Relaxed surfaces of Ti8N5 (P-4m2)

Miller indices refer to the conventional cell with roughly a = 4.2 Å, c = 8.6 Å. A slab's termination, or an adsorbate's site, needn't be the most stable one. Unless it was free, the lattice is the bulk crystal's, which may come from another functional.

A (001) slab with O added as an adsorbate (N20OTi32), relaxed in RPBE with the first 28 atoms held:
53
Lattice="8.4509 0 0 0 8.4509 0 0 0 21.4244" pbc="T T F"
N 0 0 6.141
N 4.225 0 6.141
N 0 4.225 6.141
N 4.225 4.225 6.141
N 2.113 2.113 6.163
N 6.338 2.113 6.163
N 2.113 6.338 6.163
N 6.338 6.338 6.163
Ti 2.113 0 6.269
Ti 6.338 0 6.269
Ti 2.113 4.225 6.269
Ti 6.338 4.225 6.269
Ti 0 2.113 6.393
Ti 4.225 2.113 6.393
Ti 0 6.338 6.393
Ti 4.225 6.338 6.393
Ti 0 0 8.322
Ti 4.225 0 8.322
Ti 0 4.225 8.322
Ti 4.225 4.225 8.322
N 0 2.113 8.401
N 4.225 2.113 8.401
N 0 6.338 8.401
N 4.225 6.338 8.401
Ti 2.113 2.113 8.458
Ti 6.338 2.113 8.458
Ti 2.113 6.338 8.458
Ti 6.338 6.338 8.458
Ti 0 2.112 10.478
N 2.113 2.112 10.55
Ti 4.225 2.112 10.482
N 6.338 2.112 10.55
Ti 0 6.338 10.467
N 2.111 6.338 10.548
Ti 4.225 6.338 10.465
N 6.34 6.338 10.548
Ti 2.123 4.228 10.68
Ti 6.328 4.228 10.68
Ti 2.123 8.447 10.68
Ti 6.328 8.447 10.68
Ti 2.099 2.112 12.578
Ti 6.352 2.112 12.578
Ti 2.09 6.337 12.569
Ti 6.361 6.337 12.569
Ti 4.225 0.022 12.704
Ti 0 0.061 12.679
Ti 0 4.163 12.679
Ti 4.225 4.201 12.704
O 0 2.112 12.868
N 2.136 4.238 12.888
N 6.315 4.238 12.888
N 2.135 8.436 12.888
N 6.315 8.436 12.888

A (100) slab with O added as an adsorbate (N30OTi48), relaxed in RPBE with the first 40 atoms held:
79
Lattice="8.4509 0 0 0 8.6643 0 0 0 25.2636" pbc="T T F"
N 2.113 0.086 5.96
N 6.338 0.086 5.96
N 2.113 4.326 6.004
N 6.338 4.326 6.004
N 0 6.529 6.009
N 4.225 6.529 6.009
Ti 2.113 2.214 6.203
Ti 6.338 2.214 6.203
Ti 0 4.531 6.222
Ti 4.225 4.531 6.222
Ti 2.113 6.465 6.193
Ti 6.338 6.465 6.193
Ti 0 8.525 6.191
Ti 4.225 8.525 6.191
Ti 2.113 0.127 8.22
Ti 6.338 0.127 8.22
Ti 0 2.084 8.192
Ti 4.225 2.084 8.192
N 2.113 2.173 8.224
N 6.338 2.173 8.224
Ti 2.113 4.233 8.227
Ti 6.338 4.233 8.227
Ti 0 6.578 8.209
Ti 4.225 6.578 8.209
N 0 8.658 8.218
N 4.225 8.658 8.218
N 2.113 0 10.325
N 6.338 0 10.325
Ti 2.113 2.217 10.325
Ti 6.338 2.217 10.325
N 2.113 4.332 10.325
N 6.338 4.332 10.325
Ti 0 4.463 10.325
Ti 4.225 4.463 10.325
Ti 2.113 6.448 10.325
Ti 6.338 6.448 10.325
N 0 6.504 10.325
N 4.225 6.504 10.325
Ti 0 8.523 10.325
Ti 4.225 8.523 10.325
Ti 2.108 0.133 12.437
Ti 6.343 0.134 12.437
Ti 0 2.073 12.432
Ti 4.225 2.076 12.42
N 2.113 2.155 12.422
N 6.338 2.155 12.422
Ti 2.096 4.19 12.437
Ti 6.354 4.19 12.437
Ti 4.225 6.585 12.443
N 0 8.661 12.428
N 4.225 8.662 12.433
Ti 0 6.576 12.45
N 2.116 0.008 14.533
N 6.334 0.008 14.533
Ti 2.118 2.178 14.527
Ti 6.333 2.179 14.527
N 2.119 4.311 14.512
N 6.331 4.311 14.512
N 0 6.493 14.535
Ti 2.126 6.457 14.544
N 4.225 6.496 14.535
Ti 6.325 6.457 14.544
Ti 0 4.417 14.6
Ti 4.225 4.423 14.552
Ti 4.225 8.548 14.559
Ti 0 8.558 14.557
Ti 2.099 0.132 16.527
Ti 6.351 0.132 16.527
Ti 2.045 4.158 16.51
Ti 6.405 4.159 16.51
Ti 4.225 1.996 16.65
Ti 0 2.063 16.626
Ti 0 6.57 16.562
Ti 4.225 6.555 16.578
N 2.134 2.147 16.783
N 6.316 2.148 16.783
O 0 4.366 16.822
N 0 8.619 16.8
N 4.225 8.603 16.797

A (100) slab with O added as an adsorbate (N30OTi48), relaxed in RPBE with the first 38 atoms held:
79
Lattice="8.4509 0 0 0 8.6643 0 0 0 25.2636" pbc="T T F"
N 2.113 2.159 5.963
N 6.338 2.159 5.963
N 0 8.613 5.963
N 4.225 8.613 5.963
Ti 0 2.01 6.113
Ti 4.225 2.01 6.113
Ti 2.113 0.134 6.232
Ti 6.338 0.134 6.232
Ti 2.113 4.189 6.236
Ti 6.338 4.189 6.236
Ti 0 6.566 6.195
Ti 4.225 6.566 6.195
N 2.113 0.013 8.232
N 6.338 0.013 8.232
Ti 2.113 2.188 8.22
Ti 6.338 2.188 8.22
N 2.113 4.315 8.242
N 6.338 4.315 8.242
Ti 0 4.433 8.195
Ti 4.225 4.433 8.195
Ti 2.113 6.441 8.204
Ti 6.338 6.441 8.204
N 0 6.507 8.237
N 4.225 6.507 8.237
Ti 0 8.558 8.202
Ti 4.225 8.558 8.202
N 0 0 10.325
N 4.225 0 10.325
Ti 2.113 0.141 10.325
Ti 6.338 0.141 10.325
Ti 0 2.081 10.325
Ti 4.225 2.081 10.325
N 2.113 2.16 10.325
N 6.338 2.16 10.325
Ti 2.113 4.201 10.325
Ti 6.338 4.201 10.325
Ti 0 6.583 10.325
Ti 4.225 6.583 10.325
N 2.116 0.007 12.436
N 6.335 0.008 12.436
Ti 2.126 2.226 12.447
Ti 6.325 2.226 12.447
N 2.114 4.338 12.434
N 6.337 4.338 12.434
Ti 0 4.474 12.393
Ti 4.225 4.476 12.407
Ti 2.114 6.449 12.394
Ti 6.337 6.449 12.393
N 0 6.507 12.433
N 4.225 6.509 12.436
Ti 0 8.526 12.451
Ti 4.225 8.526 12.461
Ti 2.098 0.118 14.534
Ti 6.353 0.118 14.534
N 2.112 2.177 14.538
N 6.338 2.177 14.538
Ti 2.094 4.253 14.524
Ti 6.356 4.253 14.524
Ti 8.449 6.568 14.545
N 0 8.661 14.548
N 4.225 -0.001 14.563
Ti 0 2.099 14.573
Ti 4.225 2.098 14.625
Ti 4.227 6.574 14.553
Ti 4.226 4.489 16.534
Ti 2.175 2.222 16.55
Ti 6.276 2.222 16.55
Ti 0 4.515 16.551
Ti 2.118 6.453 16.559
Ti 6.333 6.454 16.562
Ti 0 8.515 16.57
Ti 4.226 8.527 16.575
N 0 6.519 16.743
N 2.1 0.053 16.788
N 6.351 0.053 16.79
O 4.225 2.175 16.774
N 2.092 4.324 16.758
N 6.358 4.323 16.759
N 4.225 6.513 16.763

A (001) slab with N added as an adsorbate (N21Ti32), relaxed in RPBE with the first 28 atoms held:
53
Lattice="8.4509 0 0 0 8.4509 0 0 0 21.4244" pbc="T T F"
N 0 0 6.141
N 4.225 0 6.141
N 0 4.225 6.141
N 4.225 4.225 6.141
N 2.113 2.113 6.163
N 6.338 2.113 6.163
N 2.113 6.338 6.163
N 6.338 6.338 6.163
Ti 2.113 0 6.269
Ti 6.338 0 6.269
Ti 2.113 4.225 6.269
Ti 6.338 4.225 6.269
Ti 0 2.113 6.393
Ti 4.225 2.113 6.393
Ti 0 6.338 6.393
Ti 4.225 6.338 6.393
Ti 0 0 8.322
Ti 4.225 0 8.322
Ti 0 4.225 8.322
Ti 4.225 4.225 8.322
N 0 2.113 8.401
N 4.225 2.113 8.401
N 0 6.338 8.401
N 4.225 6.338 8.401
Ti 2.113 2.113 8.458
Ti 6.338 2.113 8.458
Ti 2.113 6.338 8.458
Ti 6.338 6.338 8.458
Ti 0 2.114 10.493
Ti 4.225 2.113 10.48
Ti 0 6.337 10.465
Ti 4.225 6.339 10.467
N 2.118 2.113 10.556
N 6.333 2.113 10.556
N 2.109 6.338 10.551
N 6.342 6.338 10.551
Ti 2.135 4.231 10.679
Ti 6.316 4.231 10.679
Ti 2.133 8.446 10.679
Ti 6.318 8.446 10.679
Ti 2.055 2.113 12.588
Ti 6.396 2.113 12.588
Ti 2.103 6.339 12.57
Ti 6.348 6.339 12.57
Ti 4.225 0.019 12.706
Ti 0 0.101 12.702
Ti 0 4.125 12.702
Ti 4.225 4.207 12.707
N 0 2.113 12.8
N 2.14 4.239 12.885
N 6.311 4.239 12.885
N 2.14 8.438 12.885
N 6.311 8.438 12.885

A (100) slab with N added as an adsorbate (N31Ti48), relaxed in RPBE with the first 40 atoms held:
79
Lattice="8.4509 0 0 0 8.6643 0 0 0 25.2636" pbc="T T F"
N 2.113 0.086 5.96
N 6.338 0.086 5.96
N 2.113 4.326 6.004
N 6.338 4.326 6.004
N 0 6.529 6.009
N 4.225 6.529 6.009
Ti 2.113 2.214 6.203
Ti 6.338 2.214 6.203
Ti 0 4.531 6.222
Ti 4.225 4.531 6.222
Ti 2.113 6.465 6.193
Ti 6.338 6.465 6.193
Ti 0 8.525 6.191
Ti 4.225 8.525 6.191
Ti 2.113 0.127 8.22
Ti 6.338 0.127 8.22
Ti 0 2.084 8.192
Ti 4.225 2.084 8.192
N 2.113 2.173 8.224
N 6.338 2.173 8.224
Ti 2.113 4.233 8.227
Ti 6.338 4.233 8.227
Ti 0 6.578 8.209
Ti 4.225 6.578 8.209
N 0 8.658 8.218
N 4.225 8.658 8.218
N 2.113 0 10.325
N 6.338 0 10.325
Ti 2.113 2.217 10.325
Ti 6.338 2.217 10.325
N 2.113 4.332 10.325
N 6.338 4.332 10.325
Ti 0 4.463 10.325
Ti 4.225 4.463 10.325
Ti 2.113 6.448 10.325
Ti 6.338 6.448 10.325
N 0 6.504 10.325
N 4.225 6.504 10.325
Ti 0 8.523 10.325
Ti 4.225 8.523 10.325
N 4.225 0 12.435
Ti 2.107 0.134 12.441
Ti 6.344 0.134 12.441
Ti 0 2.074 12.435
Ti 4.225 2.077 12.417
N 2.114 2.157 12.421
N 6.337 2.157 12.421
Ti 2.103 4.194 12.435
Ti 6.348 4.194 12.435
Ti 0 6.578 12.446
Ti 4.225 6.589 12.448
N 0 8.662 12.428
N 2.112 0.016 14.538
N 6.339 0.016 14.538
Ti 2.126 2.189 14.525
Ti 6.326 2.189 14.525
N 2.122 4.314 14.521
N 6.329 4.314 14.521
N 0 6.492 14.532
Ti 2.126 6.454 14.549
N 4.226 6.501 14.545
Ti 6.325 6.454 14.549
Ti 0 4.419 14.6
Ti 4.226 4.433 14.567
Ti 0 8.559 14.558
Ti 4.225 8.552 14.565
Ti 2.082 0.143 16.53
Ti 6.369 0.143 16.53
Ti 2.013 4.167 16.538
Ti 6.438 4.167 16.538
Ti 4.226 2.007 16.65
Ti 0 2.13 16.626
Ti 0 6.531 16.564
Ti 4.226 6.588 16.588
N 2.136 2.159 16.771
N 6.315 2.159 16.771
N 0 4.34 16.784
N 0 8.62 16.803
N 4.226 8.622 16.801

A (100) slab with N added as an adsorbate (N31Ti48), relaxed in RPBE with the first 38 atoms held:
79
Lattice="8.4509 0 0 0 8.6643 0 0 0 25.2636" pbc="T T F"
N 2.113 2.159 5.963
N 6.338 2.159 5.963
N 0 8.613 5.963
N 4.225 8.613 5.963
Ti 0 2.01 6.113
Ti 4.225 2.01 6.113
Ti 2.113 0.134 6.232
Ti 6.338 0.134 6.232
Ti 2.113 4.189 6.236
Ti 6.338 4.189 6.236
Ti 0 6.566 6.195
Ti 4.225 6.566 6.195
N 2.113 0.013 8.232
N 6.338 0.013 8.232
Ti 2.113 2.188 8.22
Ti 6.338 2.188 8.22
N 2.113 4.315 8.242
N 6.338 4.315 8.242
Ti 0 4.433 8.195
Ti 4.225 4.433 8.195
Ti 2.113 6.441 8.204
Ti 6.338 6.441 8.204
N 0 6.507 8.237
N 4.225 6.507 8.237
Ti 0 8.558 8.202
Ti 4.225 8.558 8.202
N 0 0 10.325
N 4.225 0 10.325
Ti 2.113 0.141 10.325
Ti 6.338 0.141 10.325
Ti 0 2.081 10.325
Ti 4.225 2.081 10.325
N 2.113 2.16 10.325
N 6.338 2.16 10.325
Ti 2.113 4.201 10.325
Ti 6.338 4.201 10.325
Ti 0 6.583 10.325
Ti 4.225 6.583 10.325
N 2.111 0.009 12.438
N 6.34 0.009 12.438
Ti 2.107 2.224 12.445
Ti 6.344 2.224 12.445
N 2.112 4.337 12.436
N 6.339 4.337 12.436
Ti 0 4.477 12.412
Ti 4.225 4.474 12.392
Ti 2.112 6.449 12.398
Ti 6.339 6.449 12.398
N 0 6.51 12.439
N 4.225 6.508 12.434
Ti 0 8.528 12.457
Ti 4.225 8.526 12.452
Ti 2.131 0.121 14.535
Ti 6.32 0.121 14.535
Ti 2.142 4.249 14.527
Ti 6.309 4.249 14.527
Ti 4.225 6.568 14.547
N 0 0.002 14.564
N 4.225 0 14.557
Ti 0 2.095 14.617
Ti 4.225 2.096 14.587
N 2.113 2.177 14.555
N 6.338 2.177 14.555
Ti 0 6.577 14.556
Ti 0 4.441 16.544
Ti 1.995 2.215 16.584
Ti 6.456 2.215 16.584
Ti 4.225 4.517 16.56
Ti 2.084 6.457 16.564
Ti 6.367 6.457 16.564
Ti 4.225 8.502 16.58
Ti 0 8.593 16.582
N 0 2.18 16.736
N 4.225 6.516 16.737
N 2.135 0.046 16.783
N 6.316 0.046 16.783
N 2.14 4.322 16.754
N 6.311 4.322 16.754
N 0 6.509 16.77

A (001) slab with OH added as an adsorbate (HN20OTi32), relaxed in RPBE with the first 28 atoms held:
54
Lattice="8.4509 0 0 0 8.4509 0 0 0 21.4244" pbc="T T F"
N 0 0 6.141
N 4.225 0 6.141
N 0 4.225 6.141
N 4.225 4.225 6.141
N 2.113 2.113 6.163
N 6.338 2.113 6.163
N 2.113 6.338 6.163
N 6.338 6.338 6.163
Ti 2.113 0 6.269
Ti 6.338 0 6.269
Ti 2.113 4.225 6.269
Ti 6.338 4.225 6.269
Ti 0 2.113 6.393
Ti 4.225 2.113 6.393
Ti 0 6.338 6.393
Ti 4.225 6.338 6.393
Ti 0 0 8.322
Ti 4.225 0 8.322
Ti 0 4.225 8.322
Ti 4.225 4.225 8.322
N 0 2.113 8.401
N 4.225 2.113 8.401
N 0 6.338 8.401
N 4.225 6.338 8.401
Ti 2.113 2.113 8.458
Ti 6.338 2.113 8.458
Ti 2.113 6.338 8.458
Ti 6.338 6.338 8.458
Ti 0 2.113 10.443
Ti 4.226 2.112 10.48
Ti 0 6.338 10.482
Ti 4.226 6.339 10.477
N 2.115 2.113 10.557
N 6.337 2.113 10.556
N 2.113 6.338 10.554
N 6.338 6.338 10.554
Ti 2.099 0.001 10.701
Ti 6.352 0.001 10.701
Ti 2.1 4.224 10.701
Ti 6.352 4.224 10.702
Ti 2.045 2.113 12.587
Ti 6.407 2.112 12.587
Ti 2.098 6.338 12.578
Ti 6.353 6.338 12.577
Ti 0 0.047 12.733
Ti 4.226 0.042 12.696
Ti 0 4.178 12.733
Ti 4.226 4.183 12.696
N 2.131 4.24 12.913
N 6.321 4.241 12.913
N 2.131 8.435 12.913
N 6.321 8.435 12.913
O 0.001 2.112 13.755
H 0.001 2.112 14.734

A (001) slab with OH added as an adsorbate (HN20OTi32), relaxed in RPBE with the first 28 atoms held:
54
Lattice="8.4509 0 0 0 8.4509 0 0 0 21.4244" pbc="T T F"
N 0 0 6.141
N 4.225 0 6.141
N 0 4.225 6.141
N 4.225 4.225 6.141
N 2.113 2.113 6.163
N 6.338 2.113 6.163
N 2.113 6.338 6.163
N 6.338 6.338 6.163
Ti 2.113 0 6.269
Ti 6.338 0 6.269
Ti 2.113 4.225 6.269
Ti 6.338 4.225 6.269
Ti 0 2.113 6.393
Ti 4.225 2.113 6.393
Ti 0 6.338 6.393
Ti 4.225 6.338 6.393
Ti 0 0 8.322
Ti 4.225 0 8.322
Ti 0 4.225 8.322
Ti 4.225 4.225 8.322
N 0 2.113 8.401
N 4.225 2.113 8.401
N 0 6.338 8.401
N 4.225 6.338 8.401
Ti 2.113 2.113 8.458
Ti 6.338 2.113 8.458
Ti 2.113 6.338 8.458
Ti 6.338 6.338 8.458
Ti 4.225 2.068 10.479
Ti -0.001 2.189 10.458
Ti 8.45 6.258 10.458
Ti 4.225 6.385 10.479
N 2.102 2.097 10.553
N 6.347 2.097 10.552
N 2.102 6.354 10.552
N 6.347 6.353 10.552
Ti 2.036 0.001 10.705
Ti 6.419 0 10.708
Ti 2.138 4.225 10.693
Ti 6.312 4.225 10.694
Ti 4.224 0 12.637
Ti 2.13 2.128 12.572
Ti 6.321 2.125 12.57
Ti 2.13 6.324 12.57
Ti 6.319 6.327 12.57
Ti 4.226 4.226 12.687
Ti 8.45 4.226 12.695
N 2.101 0 12.832
N 6.332 0 12.85
N 2.126 4.226 12.916
N 6.325 4.226 12.917
Ti 8.449 0 13.127
O 8.445 0.012 14.994
H 7.652 0.013 15.549

A (100) slab with OH added as an adsorbate (HN30OTi48), relaxed in RPBE with the first 40 atoms held:
80
Lattice="8.4509 0 0 0 8.6643 0 0 0 25.2636" pbc="T T F"
N 2.113 0.086 5.96
N 6.338 0.086 5.96
N 2.113 4.326 6.004
N 6.338 4.326 6.004
N 0 6.529 6.009
N 4.225 6.529 6.009
Ti 2.113 2.214 6.203
Ti 6.338 2.214 6.203
Ti 0 4.531 6.222
Ti 4.225 4.531 6.222
Ti 2.113 6.465 6.193
Ti 6.338 6.465 6.193
Ti 0 8.525 6.191
Ti 4.225 8.525 6.191
Ti 2.113 0.127 8.22
Ti 6.338 0.127 8.22
Ti 0 2.084 8.192
Ti 4.225 2.084 8.192
N 2.113 2.173 8.224
N 6.338 2.173 8.224
Ti 2.113 4.233 8.227
Ti 6.338 4.233 8.227
Ti 0 6.578 8.209
Ti 4.225 6.578 8.209
N 0 8.658 8.218
N 4.225 8.658 8.218
N 2.113 0 10.325
N 6.338 0 10.325
Ti 2.113 2.217 10.325
Ti 6.338 2.217 10.325
N 2.113 4.332 10.325
N 6.338 4.332 10.325
Ti 0 4.463 10.325
Ti 4.225 4.463 10.325
Ti 2.113 6.448 10.325
Ti 6.338 6.448 10.325
N 0 6.504 10.325
N 4.225 6.504 10.325
Ti 0 8.523 10.325
Ti 4.225 8.523 10.325
Ti 2.11 0.13 12.444
Ti 6.341 0.127 12.448
Ti 0.001 2.074 12.427
Ti 4.226 2.074 12.418
N 6.34 2.15 12.422
N 2.114 2.156 12.423
Ti 2.112 4.192 12.44
Ti 6.337 4.187 12.434
Ti 0.002 6.577 12.449
Ti 4.218 6.585 12.445
N -0.001 8.658 12.433
N 4.225 8.659 12.429
N 2.115 0.015 14.524
N 6.341 0.001 14.537
Ti 2.114 2.2 14.533
Ti 6.322 2.179 14.533
N 2.116 4.305 14.547
N 6.336 4.309 14.511
N 4.221 6.502 14.524
Ti 0.003 4.432 14.567
Ti 4.216 4.425 14.588
Ti 2.107 6.424 14.566
Ti 6.34 6.427 14.568
N 8.449 6.495 14.561
Ti 0.001 8.536 14.554
Ti 4.226 8.56 14.553
Ti 6.329 0.128 16.531
Ti 2.115 0.151 16.508
Ti 6.316 4.167 16.508
Ti 4.241 6.582 16.548
Ti 8.44 1.988 16.591
Ti 1.989 4.22 16.613
Ti 4.218 2.019 16.661
Ti 0.125 6.541 16.658
N 2.099 2.167 16.78
N 6.335 2.151 16.795
N 0.008 8.601 16.78
N 4.218 8.619 16.802
O 1.001 5.337 18.08
H 1.551 5.766 18.757

A (100) slab with OH added as an adsorbate (HN30OTi48), relaxed in RPBE with the first 40 atoms held:
80
Lattice="8.4509 0 0 0 8.6643 0 0 0 25.2636" pbc="T T F"
N 2.113 0.086 5.96
N 6.338 0.086 5.96
N 2.113 4.326 6.004
N 6.338 4.326 6.004
N 0 6.529 6.009
N 4.225 6.529 6.009
Ti 2.113 2.214 6.203
Ti 6.338 2.214 6.203
Ti 0 4.531 6.222
Ti 4.225 4.531 6.222
Ti 2.113 6.465 6.193
Ti 6.338 6.465 6.193
Ti 0 8.525 6.191
Ti 4.225 8.525 6.191
Ti 2.113 0.127 8.22
Ti 6.338 0.127 8.22
Ti 0 2.084 8.192
Ti 4.225 2.084 8.192
N 2.113 2.173 8.224
N 6.338 2.173 8.224
Ti 2.113 4.233 8.227
Ti 6.338 4.233 8.227
Ti 0 6.578 8.209
Ti 4.225 6.578 8.209
N 0 8.658 8.218
N 4.225 8.658 8.218
N 2.113 0 10.325
N 6.338 0 10.325
Ti 2.113 2.217 10.325
Ti 6.338 2.217 10.325
N 2.113 4.332 10.325
N 6.338 4.332 10.325
Ti 0 4.463 10.325
Ti 4.225 4.463 10.325
Ti 2.113 6.448 10.325
Ti 6.338 6.448 10.325
N 0 6.504 10.325
N 4.225 6.504 10.325
Ti 0 8.523 10.325
Ti 4.225 8.523 10.325
Ti 2.113 0.13 12.436
Ti 4.232 2.073 12.422
Ti 8.445 2.073 12.422
N 2.113 2.154 12.413
N 6.338 2.153 12.431
Ti 2.113 4.187 12.425
Ti 6.338 4.192 12.447
Ti 4.246 6.582 12.449
Ti 8.43 6.582 12.449
N 4.229 8.659 12.434
N 8.447 8.659 12.434
Ti 6.338 0.127 12.456
N 2.113 0.027 14.503
Ti 2.113 2.196 14.515
Ti 6.338 2.185 14.549
N 2.113 4.307 14.502
N 6.338 4.318 14.542
Ti 2.113 6.439 14.486
Ti 0.01 4.434 14.576
Ti 4.216 4.434 14.576
Ti 6.338 6.423 14.615
N 0.005 6.503 14.563
N 4.221 6.503 14.563
Ti 4.233 8.545 14.561
Ti 8.443 8.545 14.561
N 6.338 8.657 14.566
Ti 2.113 0.179 16.482
Ti 2.113 4.197 16.545
Ti 6.338 4.174 16.548
Ti 6.338 0.123 16.561
Ti 0.006 2.018 16.629
Ti 4.22 2.018 16.629
Ti 0.252 6.562 16.621
Ti 3.974 6.562 16.621
N 6.338 2.147 16.804
N 2.113 2.18 16.777
N 0.031 8.613 16.79
N 4.194 8.613 16.79
O 2.113 5.848 17.843
H 2.113 5.663 18.801

A (100) slab with OH added as an adsorbate (HN30OTi48), relaxed in RPBE with the first 40 atoms held:
80
Lattice="8.4509 0 0 0 8.6643 0 0 0 25.2636" pbc="T T F"
N 2.113 0.086 5.96
N 6.338 0.086 5.96
N 2.113 4.326 6.004
N 6.338 4.326 6.004
N 0 6.529 6.009
N 4.225 6.529 6.009
Ti 2.113 2.214 6.203
Ti 6.338 2.214 6.203
Ti 0 4.531 6.222
Ti 4.225 4.531 6.222
Ti 2.113 6.465 6.193
Ti 6.338 6.465 6.193
Ti 0 8.525 6.191
Ti 4.225 8.525 6.191
Ti 2.113 0.127 8.22
Ti 6.338 0.127 8.22
Ti 0 2.084 8.192
Ti 4.225 2.084 8.192
N 2.113 2.173 8.224
N 6.338 2.173 8.224
Ti 2.113 4.233 8.227
Ti 6.338 4.233 8.227
Ti 0 6.578 8.209
Ti 4.225 6.578 8.209
N 0 8.658 8.218
N 4.225 8.658 8.218
N 2.113 0 10.325
N 6.338 0 10.325
Ti 2.113 2.217 10.325
Ti 6.338 2.217 10.325
N 2.113 4.332 10.325
N 6.338 4.332 10.325
Ti 0 4.463 10.325
Ti 4.225 4.463 10.325
Ti 2.113 6.448 10.325
Ti 6.338 6.448 10.325
N 0 6.504 10.325
N 4.225 6.504 10.325
Ti 0 8.523 10.325
Ti 4.225 8.523 10.325
Ti 2.113 0.132 12.448
Ti 6.338 0.132 12.448
Ti 0 2.073 12.411
Ti 4.225 2.073 12.428
N 2.116 2.154 12.425
N 6.335 2.154 12.425
Ti 2.131 4.189 12.433
Ti 6.32 4.189 12.432
Ti 0 6.589 12.438
N 0 8.663 12.428
N 4.225 8.66 12.435
Ti 4.225 6.584 12.456
N 2.112 0.016 14.536
N 6.339 0.016 14.536
Ti 2.087 2.193 14.54
Ti 6.364 2.193 14.54
N 2.115 4.299 14.535
N 6.336 4.299 14.534
Ti 0 4.45 14.46
N 0 6.513 14.53
N 4.225 6.499 14.55
Ti 4.226 4.428 14.6
Ti 2.109 6.425 14.565
Ti 6.342 6.425 14.565
Ti 0 8.556 14.553
Ti 4.225 8.558 14.565
Ti 2.113 0.136 16.526
Ti 6.337 0.135 16.526
Ti 1.922 4.206 16.544
Ti 6.528 4.206 16.544
Ti 8.45 6.533 16.585
Ti 4.226 6.568 16.578
Ti 0 1.966 16.713
Ti 4.225 2.035 16.655
N 2.099 2.16 16.792
N 6.352 2.16 16.793
N 0 8.595 16.797
N 4.225 8.625 16.804
O 8.449 4.679 17.784
H 8.447 4.749 18.759

A (001) slab with Cl added as an adsorbate (ClN20Ti32), relaxed in RPBE with the first 28 atoms held:
53
Lattice="8.4509 0 0 0 8.4509 0 0 0 21.4244" pbc="T T F"
N 0 0 6.141
N 4.225 0 6.141
N 0 4.225 6.141
N 4.225 4.225 6.141
N 2.113 2.113 6.163
N 6.338 2.113 6.163
N 2.113 6.338 6.163
N 6.338 6.338 6.163
Ti 2.113 0 6.269
Ti 6.338 0 6.269
Ti 2.113 4.225 6.269
Ti 6.338 4.225 6.269
Ti 0 2.113 6.393
Ti 4.225 2.113 6.393
Ti 0 6.338 6.393
Ti 4.225 6.338 6.393
Ti 0 0 8.322
Ti 4.225 0 8.322
Ti 0 4.225 8.322
Ti 4.225 4.225 8.322
N 0 2.113 8.401
N 4.225 2.113 8.401
N 0 6.338 8.401
N 4.225 6.338 8.401
Ti 2.113 2.113 8.458
Ti 6.338 2.113 8.458
Ti 2.113 6.338 8.458
Ti 6.338 6.338 8.458
Ti 0 2.112 10.478
Ti 4.225 2.113 10.464
Ti 0 6.338 10.472
N 2.111 6.338 10.546
Ti 4.225 6.338 10.481
N 6.339 6.338 10.547
N 2.114 2.113 10.56
N 6.336 2.113 10.56
Ti 2.124 0.004 10.696
Ti 6.326 0.004 10.696
Ti 2.124 4.221 10.696
Ti 6.327 4.221 10.696
Ti 2.14 2.113 12.592
Ti 6.31 2.113 12.593
Ti 2.115 6.338 12.567
Ti 6.335 6.338 12.567
Ti -0.001 0.029 12.685
Ti 0 4.196 12.685
Ti 4.225 4.226 12.734
Ti 4.225 8.449 12.734
N 2.087 4.25 12.894
N 6.363 4.25 12.894
N 2.087 8.426 12.894
N 6.363 8.426 12.894
Cl 4.225 2.113 14.382

A (100) slab with Cl added as an adsorbate (ClN30Ti48), relaxed in RPBE with the first 40 atoms held:
79
Lattice="8.4509 0 0 0 8.6643 0 0 0 25.2636" pbc="T T F"
N 2.113 0.086 5.96
N 6.338 0.086 5.96
N 2.113 4.326 6.004
N 6.338 4.326 6.004
N 0 6.529 6.009
N 4.225 6.529 6.009
Ti 2.113 2.214 6.203
Ti 6.338 2.214 6.203
Ti 0 4.531 6.222
Ti 4.225 4.531 6.222
Ti 2.113 6.465 6.193
Ti 6.338 6.465 6.193
Ti 0 8.525 6.191
Ti 4.225 8.525 6.191
Ti 2.113 0.127 8.22
Ti 6.338 0.127 8.22
Ti 0 2.084 8.192
Ti 4.225 2.084 8.192
N 2.113 2.173 8.224
N 6.338 2.173 8.224
Ti 2.113 4.233 8.227
Ti 6.338 4.233 8.227
Ti 0 6.578 8.209
Ti 4.225 6.578 8.209
N 0 8.658 8.218
N 4.225 8.658 8.218
N 2.113 0 10.325
N 6.338 0 10.325
Ti 2.113 2.217 10.325
Ti 6.338 2.217 10.325
N 2.113 4.332 10.325
N 6.338 4.332 10.325
Ti 0 4.463 10.325
Ti 4.225 4.463 10.325
Ti 2.113 6.448 10.325
Ti 6.338 6.448 10.325
N 0 6.504 10.325
N 4.225 6.504 10.325
Ti 0 8.523 10.325
Ti 4.225 8.523 10.325
N 4.225 -0.001 12.432
Ti 2.113 0.133 12.446
Ti 6.338 0.133 12.446
Ti 0 2.071 12.413
Ti 4.225 2.076 12.431
N 2.113 2.155 12.424
N 6.338 2.155 12.424
Ti 2.115 4.189 12.433
Ti 6.336 4.189 12.432
Ti 0 6.587 12.444
N 0 8.661 12.428
Ti 4.225 6.586 12.453
N 2.107 0.019 14.536
N 6.344 0.019 14.536
Ti 2.069 2.195 14.538
Ti 6.382 2.195 14.538
N 2.112 4.303 14.53
N 6.339 4.303 14.53
Ti 0 4.456 14.5
N 0 6.514 14.549
N 4.225 6.499 14.539
Ti 4.225 4.426 14.572
Ti 2.108 6.429 14.567
Ti 6.343 6.429 14.567
Ti 0 8.554 14.558
Ti 4.225 8.559 14.557
Ti 2.112 0.137 16.522
Ti 6.339 0.137 16.522
Ti 2.013 4.193 16.539
Ti 6.438 4.193 16.539
Ti 4.226 2.03 16.612
Ti 0 6.553 16.603
Ti 4.225 6.568 16.563
Ti 0 1.997 16.756
N 2.116 2.147 16.782
N 6.335 2.147 16.782
N 0 8.614 16.807
N 4.225 8.621 16.787
Cl 0 4.479 18.297
